Relaxed point defects in Hf3C2N (P-3m1)

Each is one defect in a periodic cell, named by the atoms that it adds and removes. Nearby atoms may have rearranged, and its site needn't be the most stable one. Unless it was free, the lattice is the bulk crystal's, which may come from another functional.

W in place of one C atom (C17Hf27N9W), relaxed in r2SCAN:
54
Lattice="9.773 0 0 -4.8865 8.4636 0 4.8865 2.8212 7.9797" pbc="T T T"
Hf 2.948 0.183 0.029
Hf 6.834 0.184 0.029
Hf 0.004 5.282 0.029
C 4.891 0.933 1.314
C -1.616 6.59 1.314
C 1.625 6.591 1.314
C 1.567 0.981 1.431
C 8.215 0.981 1.431
C 0.005 3.688 1.431
C 3.267 3.767 1.358
C 6.515 3.767 1.358
C 4.891 6.58 1.358
Hf 0.005 7.526 2.527
Hf 3.261 1.894 2.637
Hf 6.521 1.894 2.638
Hf 1.642 4.699 2.637
Hf 4.891 4.705 2.585
Hf 8.14 4.699 2.637
Hf 3.272 7.521 2.637
Hf 6.51 7.521 2.637
Hf 9.778 1.883 2.705
N 1.67 2.845 3.978
N 4.891 2.821 3.968
N 8.113 2.845 3.978
N 0.005 5.644 3.965
N 3.26 5.646 3.968
N 6.522 5.646 3.968
N 4.891 8.424 3.979
N -1.625 8.467 3.965
N 1.634 8.467 3.965
Hf 3.29 3.78 5.312
Hf 6.492 3.78 5.312
Hf 1.628 6.588 5.33
Hf 4.891 6.554 5.312
Hf 8.154 6.589 5.33
Hf 0.004 9.4 5.33
Hf 9.777 3.764 5.361
Hf 3.263 9.407 5.361
Hf 6.52 9.407 5.361
C 4.891 4.705 6.595
C 8.111 4.754 6.589
C 11.444 4.754 6.589
C 3.238 7.469 6.589
C 6.544 7.469 6.589
C 9.778 7.526 6.584
C 1.572 10.355 6.589
C 8.21 10.355 6.589
W 4.892 10.347 7.226
Hf 4.891 2.823 7.965
Hf 3.262 5.645 7.965
Hf 6.52 5.645 7.965
Hf 9.778 5.641 7.964
Hf 1.637 8.468 7.964
Hf 8.145 8.468 7.964

W in place of one N atom (C18Hf27N8W), relaxed in r2SCAN:
54
Lattice="9.773 0 0 -4.8865 8.4636 0 4.8865 2.8212 7.9797" pbc="T T T"
Hf 3.255 0.009 0.006
Hf 6.527 0.009 0.006
Hf 1.635 2.814 0.006
Hf 8.147 2.814 0.006
Hf 3.271 5.648 0.006
Hf 6.511 5.648 0.006
Hf 4.891 8.466 0.08
C 4.891 0.94 1.34
C 0.005 3.765 1.343
C 3.259 3.766 1.34
C 6.523 3.766 1.34
C -1.623 6.585 1.343
C 1.633 6.585 1.343
C 1.658 0.957 1.362
C 8.124 0.957 1.362
C 4.891 6.557 1.362
Hf 3.286 1.897 2.583
Hf 6.496 1.897 2.583
Hf 1.632 4.706 2.608
Hf 4.891 4.677 2.583
Hf 8.15 4.706 2.608
Hf 0.005 7.524 2.608
Hf 9.778 1.884 2.669
Hf 3.262 7.526 2.669
Hf 6.52 7.526 2.669
N 4.891 2.824 3.967
N 1.693 2.898 3.977
N 8.089 2.898 3.977
N 0.005 5.645 3.953
N 3.228 5.556 3.977
N 6.554 5.556 3.977
N -1.53 8.481 3.977
N 1.54 8.481 3.977
W 4.891 8.467 4.691
Hf 3.258 3.766 5.349
Hf 6.524 3.767 5.349
Hf 9.778 3.757 5.341
Hf 4.891 6.198 5.325
Hf 1.639 6.589 5.341
Hf 8.143 6.589 5.341
Hf 0.005 9.402 5.349
Hf 2.927 9.6 5.326
Hf 6.855 9.6 5.326
C 3.287 7.54 6.525
C 6.495 7.54 6.525
C 4.891 10.318 6.524
C 8.154 4.708 6.596
C 11.401 4.708 6.596
C 9.778 7.52 6.596
C 4.891 4.607 6.689
C 1.549 10.396 6.689
C 8.233 10.396 6.689
Hf 9.778 5.645 7.939
Hf 4.891 8.466 7.873

Sc in place of one Hf atom (C18Hf26N9Sc), relaxed in r2SCAN:
54
Lattice="9.773 0 0 -4.8865 8.4636 0 4.8865 2.8212 7.9797" pbc="T T T"
Hf 9.773 0.007 0.011
Hf 1.623 2.818 0.011
Hf 4.886 2.819 -0.001
Hf 8.15 2.818 0.011
Hf -3.256 5.643 -0.001
Hf 3.256 5.643 -0.001
C 1.644 0.932 1.362
C 4.886 0.941 1.37
C 8.129 0.932 1.362
C 0 3.779 1.362
C 3.257 3.761 1.37
C 6.516 3.761 1.37
C -1.629 6.583 1.37
C 1.629 6.583 1.37
C 4.886 6.583 1.37
Hf 3.246 1.879 2.622
Hf 6.527 1.879 2.622
Hf 1.621 4.693 2.622
Hf 4.886 4.702 2.628
Hf 8.152 4.693 2.622
Hf 0 7.523 2.618
Hf 3.261 7.534 2.622
Hf 6.511 7.534 2.622
Sc 9.773 1.881 2.656
N 1.645 2.83 4.002
N 4.886 2.823 3.992
N 8.128 2.83 4.002
N 0 5.642 3.99
N 3.26 5.641 3.992
N 6.513 5.641 3.992
N 4.886 8.446 4.002
N -1.629 8.464 3.99
N 1.629 8.464 3.99
Hf 9.773 3.759 5.341
Hf 3.26 9.405 5.341
Hf 6.513 9.405 5.341
Hf 3.258 3.762 5.357
Hf 6.515 3.762 5.357
Hf 1.631 6.581 5.355
Hf 4.886 6.583 5.357
Hf 8.142 6.581 5.355
Hf 0 9.407 5.355
C 4.886 4.702 6.617
C 8.145 4.702 6.608
C 11.401 4.702 6.608
C 3.257 7.524 6.608
C 6.516 7.524 6.608
C 9.773 7.523 6.607
C 1.629 10.344 6.608
C 4.886 10.344 6.605
C 8.144 10.344 6.608
Hf 8.145 2.82 7.974
Hf 11.4 2.82 7.974
Hf 4.886 8.465 7.974

Sc in place of one C atom (C17Hf27N9Sc), relaxed in r2SCAN:
54
Lattice="9.773 0 0 -4.8865 8.4636 0 4.8865 2.8212 7.9797" pbc="T T T"
Hf 2.929 0.19 0.067
Hf 6.844 0.19 0.067
Hf 0 5.263 0.067
C 4.886 0.898 1.304
C 3.263 3.765 1.343
C 6.51 3.765 1.343
C -1.593 6.604 1.304
C 1.593 6.604 1.304
C 4.886 6.577 1.343
C 1.565 0.977 1.407
C 8.208 0.977 1.407
C 0 3.688 1.407
Hf 3.265 1.913 2.627
Hf 6.508 1.913 2.627
Hf 1.66 4.692 2.627
Hf 4.886 4.702 2.576
Hf 8.113 4.692 2.627
Hf 0 7.523 2.619
Hf 3.282 7.501 2.627
Hf 6.491 7.501 2.627
Hf 9.773 1.881 2.677
N 1.655 2.836 3.978
N 4.886 2.813 3.952
N 8.118 2.836 3.978
N 0 5.631 3.977
N 3.251 5.646 3.952
N 6.522 5.646 3.952
N 4.886 8.433 3.978
N -1.639 8.47 3.977
N 1.639 8.47 3.977
Hf 3.275 3.772 5.308
Hf 6.498 3.772 5.308
Hf 9.773 3.824 5.279
Hf 1.628 6.584 5.342
Hf 4.886 6.563 5.308
Hf 8.145 6.584 5.342
Hf 0 9.403 5.342
Hf 3.203 9.373 5.279
Hf 6.57 9.373 5.279
C 4.886 4.702 6.579
C 8.126 4.718 6.579
C 11.42 4.718 6.579
C 3.253 7.5 6.579
C 6.52 7.5 6.579
C 9.773 7.523 6.59
C 1.606 10.352 6.579
C 8.167 10.352 6.579
Sc 4.886 10.344 7.586
Hf 4.886 2.815 7.946
Hf 3.253 5.645 7.946
Hf 6.52 5.645 7.946
Hf 9.773 5.62 7.95
Hf 1.649 8.475 7.95
Hf 8.124 8.475 7.95

Sc in place of one N atom (C18Hf27N8Sc), relaxed in r2SCAN:
54
Lattice="9.773 0 0 -4.8865 8.4636 0 4.8865 2.8212 7.9797" pbc="T T T"
Hf 4.891 8.466 0.038
C 4.891 0.939 1.333
C 3.259 3.766 1.333
C 6.523 3.766 1.333
C 1.647 0.951 1.364
C 8.135 0.951 1.364
C 0.005 3.762 1.35
C -1.627 6.587 1.35
C 1.636 6.587 1.35
C 4.891 6.569 1.364
Hf 3.279 1.893 2.582
Hf 6.503 1.893 2.582
Hf 9.778 1.939 2.605
Hf 1.646 4.697 2.62
Hf 4.891 4.685 2.582
Hf 8.136 4.697 2.62
Hf 0.005 7.541 2.62
Hf 3.214 7.498 2.605
Hf 6.568 7.498 2.605
N 4.891 2.824 3.954
N 1.673 2.875 3.963
N 8.109 2.875 3.963
N 0.005 5.645 3.972
N 3.237 5.585 3.963
N 6.545 5.585 3.963
N -1.56 8.474 3.963
N 1.569 8.474 3.963
Sc 4.891 8.466 5.003
Hf 9.778 3.748 5.335
Hf 3.249 3.772 5.323
Hf 6.534 3.772 5.323
Hf 1.647 6.593 5.335
Hf 8.135 6.593 5.335
Hf 0.005 9.391 5.323
Hf 4.891 6.219 5.36
Hf 2.945 9.59 5.36
Hf 6.837 9.59 5.36
C 3.298 7.546 6.54
C 6.484 7.546 6.54
C 4.891 10.306 6.54
C 8.151 4.706 6.586
C 11.404 4.706 6.586
C 9.778 7.524 6.586
C 4.891 4.621 6.654
C 1.561 10.389 6.654
C 8.221 10.389 6.654
Hf 9.778 5.645 7.939
Hf 8.154 2.844 7.975
Hf 11.402 2.844 7.975
Hf 6.54 5.639 7.975
Hf 13.016 5.639 7.975
Hf 4.891 8.466 7.978
Hf 8.164 8.452 7.975
Hf 11.392 8.452 7.975

Nb in place of one Hf atom (C18Hf26N9Nb), relaxed in r2SCAN:
54
Lattice="9.773 0 0 -4.8865 8.4636 0 4.8865 2.8212 7.9797" pbc="T T T"
Nb 0 0 0
Hf 3.248 0 0
Hf 6.525 0 0
Hf -1.624 2.813 0
Hf 1.624 2.813 0
Hf 4.886 2.821 0
Hf 0 5.642 0
Hf -3.263 5.651 0
Hf 3.263 5.651 0
C 1.622 0.936 1.362
C 4.886 0.941 1.372
C 8.151 0.936 1.362
C 0 3.758 1.371
C 3.259 3.761 1.372
C 6.514 3.761 1.372
C -1.632 6.585 1.371
C 1.632 6.585 1.371
C 4.886 6.591 1.362
Hf 3.248 1.875 2.614
Hf 6.525 1.875 2.614
Hf 9.773 1.875 2.613
Hf 1.63 4.702 2.622
Hf 4.886 4.713 2.614
Hf 8.143 4.702 2.622
Hf 0 7.524 2.622
Hf 3.263 7.526 2.613
Hf 6.51 7.526 2.613
N 1.628 2.822 3.99
N 4.886 2.821 3.991
N 8.145 2.822 3.99
N 0 5.642 3.99
N 3.256 5.642 3.99
N 6.517 5.642 3.99
N -1.628 8.462 3.99
N 1.628 8.462 3.99
N 4.886 8.464 3.989
Hf 3.263 3.758 5.367
Hf 6.51 3.758 5.367
Hf 9.773 3.761 5.358
Hf 1.63 6.583 5.358
Hf 4.886 6.572 5.366
Hf 8.143 6.583 5.358
Hf 0 9.41 5.367
Hf 3.248 9.41 5.366
Hf 6.525 9.41 5.366
C 4.886 4.694 6.618
C 8.141 4.7 6.609
C 11.405 4.7 6.609
C 3.259 7.524 6.608
C 6.514 7.524 6.608
C 9.773 7.527 6.609
C 1.622 10.349 6.618
C 4.886 10.343 6.608
C 8.151 10.349 6.618

Nb in place of one C atom (C17Hf27N9Nb), relaxed in r2SCAN:
54
Lattice="9.773 0 0 -4.8865 8.4636 0 4.8865 2.8212 7.9797" pbc="T T T"
Hf 2.925 0.192 0.04
Hf 6.848 0.192 0.04
Hf 0 5.258 0.04
C 4.886 0.914 1.304
C 3.263 3.765 1.35
C 6.51 3.765 1.35
C -1.606 6.596 1.304
C 1.606 6.596 1.304
C 4.886 6.577 1.35
C 1.557 0.982 1.425
C 8.216 0.982 1.425
C 0 3.679 1.425
Hf 3.262 1.898 2.628
Hf 6.511 1.898 2.628
Hf 1.645 4.697 2.628
Hf 4.886 4.702 2.577
Hf 8.128 4.697 2.628
Hf 0 7.523 2.576
Hf 3.27 7.511 2.628
Hf 6.503 7.511 2.628
Hf 9.773 1.881 2.704
N 1.657 2.838 3.981
N 4.886 2.818 3.96
N 8.116 2.838 3.981
N 0 5.635 3.97
N 3.254 5.644 3.96
N 6.518 5.644 3.96
N 4.886 8.431 3.981
N -1.635 8.467 3.97
N 1.635 8.467 3.97
Hf 3.281 3.775 5.304
Hf 6.492 3.775 5.304
Hf 9.773 3.793 5.331
Hf 1.626 6.585 5.332
Hf 4.886 6.556 5.304
Hf 8.147 6.585 5.332
Hf 0 9.401 5.332
Hf 3.231 9.389 5.331
Hf 6.542 9.389 5.331
C 4.886 4.702 6.589
C 8.112 4.741 6.579
C 11.434 4.741 6.579
C 3.239 7.476 6.579
C 6.534 7.476 6.579
C 9.773 7.523 6.582
C 1.579 10.352 6.579
C 8.194 10.352 6.579
Nb 4.886 10.344 7.425
Hf 4.886 2.818 7.956
Hf 3.255 5.644 7.956
Hf 6.518 5.644 7.956
Hf 9.773 5.63 7.956
Hf 1.64 8.47 7.956
Hf 8.133 8.47 7.956

Nb in place of one N atom (C18Hf27N8Nb), relaxed in r2SCAN:
54
Lattice="9.773 0 0 -4.8865 8.4636 0 4.8865 2.8212 7.9797" pbc="T T T"
Hf 4.891 8.466 0.072
C 4.891 0.941 1.334
C 0.005 3.76 1.347
C 3.26 3.765 1.334
C 6.522 3.765 1.335
C -1.627 6.587 1.347
C 1.637 6.587 1.348
C 1.65 0.953 1.369
C 8.132 0.953 1.369
C 4.891 6.566 1.369
Hf 3.284 1.896 2.574
Hf 6.499 1.896 2.574
Hf 9.778 1.922 2.627
Hf 1.638 4.702 2.616
Hf 4.891 4.68 2.574
Hf 8.145 4.702 2.616
Hf 0.005 7.531 2.616
Hf 3.229 7.507 2.627
Hf 6.553 7.506 2.627
N 4.891 2.824 3.965
N 1.684 2.886 3.966
N 8.098 2.886 3.966
N 0.005 5.645 3.957
N 3.234 5.57 3.966
N 6.548 5.57 3.966
N -1.545 8.479 3.966
N 1.554 8.479 3.966
Nb 4.892 8.466 4.91
Hf 3.256 3.768 5.34
Hf 6.526 3.768 5.34
Hf 9.778 3.753 5.339
Hf 4.891 6.188 5.337
Hf 1.643 6.591 5.338
Hf 8.139 6.591 5.339
Hf 0.005 9.399 5.34
Hf 2.919 9.605 5.337
Hf 6.864 9.605 5.338
C 3.292 7.543 6.53
C 6.49 7.543 6.531
C 4.891 10.312 6.53
C 8.152 4.707 6.591
C 11.403 4.707 6.591
C 9.778 7.522 6.591
C 4.891 4.605 6.673
C 1.547 10.397 6.673
C 8.235 10.397 6.673
Hf 9.778 5.645 7.936
Hf 4.891 8.466 7.942
Hf 8.151 2.833 7.976
Hf 11.404 2.833 7.976
Hf 3.254 5.643 7.976
Hf 6.529 5.643 7.976
Hf 8.155 8.46 7.976
Hf 11.4 8.46 7.976
